Relaxed structures from a DFT study of the gas-phase abstraction MoO2I2 + CH3 → MoO2I + CH3I

They can include metastable forms and fragments. Learned potentials proposed many of the starting structures.

A free molecule (1 I, 1 Mo and 2 O atoms, doublet), relaxed in ωB97X-D3(BJ):
4
pbc="F F F"
Mo -0.031 0.048 0.348
I 1.686 0.73 -1.452
O -0.126 -1.563 0.777
O -1.529 0.785 0.327

An intermediate (1 C, 3 H, 2 I, 1 Mo and 2 O atoms, doublet), relaxed in ωB97X-D3(BJ):
9
pbc="F F F"
Mo 0.317 0.402 1.732
I -1.361 0.268 -0.372
I -1.742 1.343 3.091
O 1.529 1.527 1.409
O 0.805 -1.151 2.166
C -0.039 -0.508 -1.838
H 0.327 -1.471 -1.467
H -0.611 -0.625 -2.765
H 0.775 0.215 -1.957

The reactants' complex (1 C, 3 H, 2 I, 1 Mo and 2 O atoms, doublet), relaxed in ωB97X-D3(BJ):
9
pbc="F F F"
Mo 0.571 -0.769 0.22
I -0.14 0.164 -3.209
I -1.006 -2.742 -0.278
O 1.656 -0.436 -1.014
O 1.432 -1.052 1.61
C -0.487 0.984 0.613
H -1.102 1.233 -0.265
H -1.126 0.804 1.494
H 0.202 1.815 0.829
